Relaxed structures from a DFT study of one Sr atom on free-standing pristine hexagonal bilayer SiO2

They can include metastable forms and reference structures, such as a clean host or a free molecule. Learned potentials proposed many of the starting structures, and made any amorphous part.

A slab (O56Si28Sr), relaxed in r2SCAN+rVV10:
85
Lattice="13.1546 4.5569 0 -10.5236 9.1137 0 0 0 18" pbc="T T F"
O -1.322 2.325 6.362
O 1.315 2.315 6.362
O 3.945 2.321 6.354
O 6.573 2.309 6.372
O -5.257 4.593 6.372
O 0.004 4.596 6.354
O 5.269 4.593 6.372
O 10.522 4.593 6.362
O -6.578 6.865 6.354
O -3.949 6.875 6.372
O -1.319 6.868 6.372
O 1.311 6.876 6.372
O 3.942 6.864 6.372
O 6.572 6.878 6.372
O 9.201 6.867 6.354
O -7.882 9.15 6.362
O -2.628 9.149 6.372
O 2.636 9.147 6.354
O -1.321 11.431 6.354
O 1.308 11.418 6.362
O 3.946 11.427 6.362
Si 2.633 1.556 6.887
Si -0.001 3.077 6.887
Si 5.26 3.074 6.904
Si -5.263 6.112 6.904
Si -0.002 6.111 6.904
Si 5.261 6.112 6.909
Si 10.52 6.113 6.888
Si -7.891 7.629 6.887
Si -2.632 7.631 6.909
Si 2.63 7.631 6.904
Si 7.892 7.63 6.904
Si -2.631 10.668 6.904
Si 2.63 10.665 6.887
Si -0.004 12.186 6.888
O 2.653 1.567 8.508
O 0 3.1 8.508
O 5.251 3.068 8.518
O -5.273 6.117 8.518
O -0.001 6.1 8.518
O 5.261 6.112 8.522
O 10.501 6.126 8.508
O -7.872 7.616 8.507
O -2.632 7.631 8.521
O 2.63 7.643 8.518
O 7.902 7.625 8.518
O 2.628 10.642 8.508
O -2.622 10.675 8.518
O -0.024 12.176 8.508
Si 2.644 1.559 10.103
Si 0.002 3.088 10.103
Si 5.262 3.075 10.127
Si -5.261 6.112 10.127
Si -0.002 6.114 10.127
Si 5.261 6.112 10.131
Si 10.512 6.122 10.103
Si -7.883 7.621 10.102
Si -2.632 7.631 10.131
Si 2.63 7.629 10.127
Si 7.889 7.631 10.127
Si -2.633 10.667 10.127
Si 2.627 10.655 10.103
Si -0.015 12.183 10.103
O -1.28 2.257 10.695
O 1.282 2.253 10.695
O 3.942 2.306 10.676
O 6.576 2.314 10.668
O -5.262 4.593 10.668
O 0.006 4.586 10.676
O 5.249 4.591 10.671
O 10.591 4.595 10.695
O -6.588 6.869 10.676
O -3.956 6.882 10.671
O -1.322 6.859 10.671
O 1.314 6.872 10.668
O 3.95 6.882 10.671
O 6.583 6.862 10.671
O 9.216 6.873 10.676
O -7.962 9.147 10.695
O -2.619 9.151 10.671
O 2.624 9.156 10.676
O -1.314 11.438 10.676
O 1.346 11.489 10.695
O 3.908 11.487 10.695
Sr -0.001 0.036 11.646

A slab (O56Si28Sr), relaxed in r2SCAN+rVV10:
85
Lattice="13.1546 4.5569 0 -10.5236 9.1137 0 0 0 18" pbc="T T F"
Sr -0.001 0 6.352
O -1.28 2.22 7.308
O 1.282 2.216 7.308
O 3.942 2.27 7.328
O 6.576 2.278 7.334
O -5.262 4.557 7.334
O 0.006 4.55 7.328
O 5.249 4.556 7.332
O 10.593 4.56 7.308
O -6.588 6.832 7.328
O -3.956 6.847 7.332
O -1.322 6.823 7.332
O 1.314 6.836 7.334
O 3.95 6.847 7.332
O 6.584 6.826 7.332
O 9.216 6.837 7.328
O -7.963 9.111 7.308
O -2.618 9.116 7.332
O 2.624 9.121 7.328
O -1.314 11.402 7.328
O 1.347 11.454 7.308
O 3.908 11.452 7.308
Si 2.644 1.523 7.9
Si 5.262 3.04 7.876
Si 0.002 3.052 7.9
Si -5.261 6.076 7.876
Si -0.002 6.078 7.876
Si 5.261 6.076 7.872
Si 10.512 6.086 7.9
Si -7.883 7.585 7.9
Si -2.632 7.595 7.872
Si 2.63 7.593 7.876
Si 7.89 7.596 7.876
Si -2.633 10.631 7.876
Si 2.626 10.619 7.9
Si -0.015 12.148 7.9
O 2.651 1.529 9.495
O 5.251 3.032 9.485
O 0.001 3.061 9.495
O -5.273 6.081 9.485
O -0.001 6.065 9.485
O 5.261 6.076 9.481
O 10.503 6.089 9.495
O -7.875 7.582 9.495
O -2.632 7.595 9.481
O 2.629 7.606 9.485
O 7.902 7.59 9.485
O -2.622 10.639 9.485
O 2.628 10.61 9.495
O -0.022 12.142 9.495
Si 2.632 1.52 11.116
Si -0.001 3.041 11.116
Si 5.26 3.038 11.099
Si -5.263 6.077 11.099
Si -0.001 6.076 11.099
Si 5.261 6.076 11.094
Si 10.52 6.078 11.116
Si -7.892 7.593 11.116
Si -2.632 7.595 11.094
Si 2.63 7.596 11.099
Si 7.892 7.594 11.099
Si -2.631 10.633 11.099
Si 2.629 10.63 11.116
Si -0.004 12.151 11.116
O -1.317 2.281 11.642
O 1.32 2.288 11.642
O 3.95 2.277 11.648
O 6.578 2.283 11.632
O -0.006 4.56 11.648
O 5.258 4.558 11.631
O 10.512 4.557 11.642
O -6.574 6.838 11.648
O -3.944 6.83 11.631
O -1.314 6.841 11.631
O 1.317 6.832 11.632
O 3.947 6.838 11.631
O 6.577 6.833 11.631
O 9.207 6.84 11.648
O -7.892 9.114 11.642
O -2.638 9.113 11.631
O 2.626 9.111 11.648
O 7.887 9.114 11.631
O -1.317 11.387 11.648
O 1.313 11.391 11.642
O 3.95 11.383 11.642
